Relaxed surfaces of SnTe17Zr18As9 (P3m1)

Miller indices refer to the conventional cell with roughly a = 11.6 Å, c = 10.2 Å. A slab's termination, or an adsorbate's site, needn't be the most stable one. Unless it was free, the lattice is the bulk crystal's, which may come from another functional.

A (0001) slab (9 As, 1 Sn, 17 Te and 18 Zr atoms), relaxed in r2SCAN with the first 18 atoms held:
45
Lattice="11.7217 0 0 -5.8609 10.1513 0 0 0 21.9829" pbc="T T F"
Sn 0 0 6.271
Te 3.863 0.012 6.482
Te 7.858 0.012 6.482
Te 1.942 3.34 6.482
Te 9.78 3.34 6.482
Te 5.861 3.384 6.487
Te 0 6.768 6.49
Te 3.94 6.799 6.482
Te 7.782 6.799 6.482
Zr 3.912 2.259 8.32
Zr 7.809 2.259 8.32
Zr -1.953 5.64 8.315
Zr 1.953 5.64 8.315
Zr 5.861 5.634 8.32
Zr 0 9.023 8.315
Zr 0 2.28 8.376
Zr -3.886 9.011 8.376
Zr 3.886 9.011 8.376
As 5.861 1.121 9.849
As 0 4.503 9.846
As 3.901 4.515 9.849
As 7.82 4.515 9.849
As -1.961 7.9 9.846
As 1.961 7.9 9.846
As 1.95 1.126 9.866
As 9.772 1.126 9.866
As 5.861 7.9 9.866
Zr 0 0 11.414
Zr 3.905 0.01 11.389
Zr 7.816 0.01 11.389
Zr 1.961 3.377 11.389
Zr 5.861 3.384 11.372
Zr 9.76 3.377 11.389
Zr 0 6.768 11.375
Zr 3.917 6.764 11.389
Zr 7.805 6.764 11.389
Te 0 2.262 13.227
Te 3.913 2.259 13.221
Te 7.808 2.259 13.221
Te -1.947 5.643 13.213
Te 1.947 5.643 13.213
Te 5.861 5.633 13.221
Te -3.902 9.02 13.227
Te 0 9.016 13.213
Te 3.902 9.02 13.227

A (0001) slab with H added as an adsorbate (9 As, 1 H, 1 Sn, 17 Te and 18 Zr atoms), relaxed in r2SCAN with the first 27 atoms held:
46
Lattice="11.7217 0 0 -5.8609 10.1513 0 0 0 21.9829" pbc="T T F"
Te 0 2.26 6.255
Te 3.913 2.259 6.26
Te 7.808 2.259 6.26
Te -1.949 5.642 6.268
Te 1.949 5.642 6.268
Te 5.861 5.632 6.26
Te -3.903 9.021 6.255
Te 0 9.018 6.268
Te 3.903 9.021 6.255
Zr 0 0 8.072
Zr 3.904 0.01 8.093
Zr 7.818 0.01 8.093
Zr 1.961 3.376 8.093
Zr 5.861 3.384 8.109
Zr 9.761 3.376 8.093
Zr 0 6.768 8.102
Zr 3.918 6.765 8.093
Zr 7.804 6.765 8.093
As 1.952 1.127 9.62
As 5.861 1.12 9.632
As 9.77 1.127 9.62
As 0 4.506 9.633
As 3.901 4.516 9.632
As 7.821 4.516 9.632
As -1.959 7.898 9.633
As 1.959 7.898 9.633
As 5.861 7.898 9.62
Zr 0 2.301 11.099
Zr -3.868 9.001 11.099
Zr 3.868 9.001 11.099
Zr 3.926 2.266 11.153
Zr 7.796 2.266 11.153
Zr -1.957 5.638 11.177
Zr 1.957 5.638 11.177
Zr 5.861 5.618 11.153
Zr 0 9.027 11.177
Sn 0 0 13.006
Te 3.864 0.015 12.998
Te 7.858 0.015 12.998
Te 1.945 3.339 12.998
Te 9.777 3.339 12.998
Te 5.861 3.384 13.004
Te 0 6.768 13.002
Te 3.942 6.797 12.998
Te 7.78 6.797 12.998
H 0 0 14.715

A (0001) slab (9 As, 1 Sn, 17 Te and 18 Zr atoms), relaxed in r2SCAN with the first 27 atoms held:
45
Lattice="11.7217 0 0 -5.8609 10.1513 0 0 0 21.9829" pbc="T T F"
Te 0 2.26 6.255
Te 3.913 2.259 6.26
Te 7.808 2.259 6.26
Te -1.949 5.642 6.268
Te 1.949 5.642 6.268
Te 5.861 5.632 6.26
Te -3.903 9.021 6.255
Te 0 9.018 6.268
Te 3.903 9.021 6.255
Zr 0 0 8.072
Zr 3.904 0.01 8.093
Zr 7.818 0.01 8.093
Zr 1.961 3.376 8.093
Zr 5.861 3.384 8.109
Zr 9.761 3.376 8.093
Zr 0 6.768 8.102
Zr 3.918 6.765 8.093
Zr 7.804 6.765 8.093
As 1.952 1.127 9.62
As 5.861 1.12 9.632
As 9.77 1.127 9.62
As 0 4.506 9.633
As 3.901 4.516 9.632
As 7.821 4.516 9.632
As -1.959 7.898 9.633
As 1.959 7.898 9.633
As 5.861 7.898 9.62
Zr 0 2.284 11.091
Zr -3.883 9.009 11.091
Zr 3.883 9.009 11.091
Zr 3.917 2.262 11.164
Zr 7.804 2.262 11.164
Zr -1.954 5.64 11.17
Zr 1.954 5.64 11.17
Zr 5.861 5.628 11.164
Zr 0 9.023 11.17
Te 3.851 0.01 13.002
Te 7.871 0.01 13.002
Te 1.934 3.33 13.002
Te 9.788 3.33 13.002
Te 5.861 3.384 13.003
Te 0 6.768 12.995
Te 3.944 6.811 13.002
Te 7.778 6.811 13.002
Sn 0 0 13.271
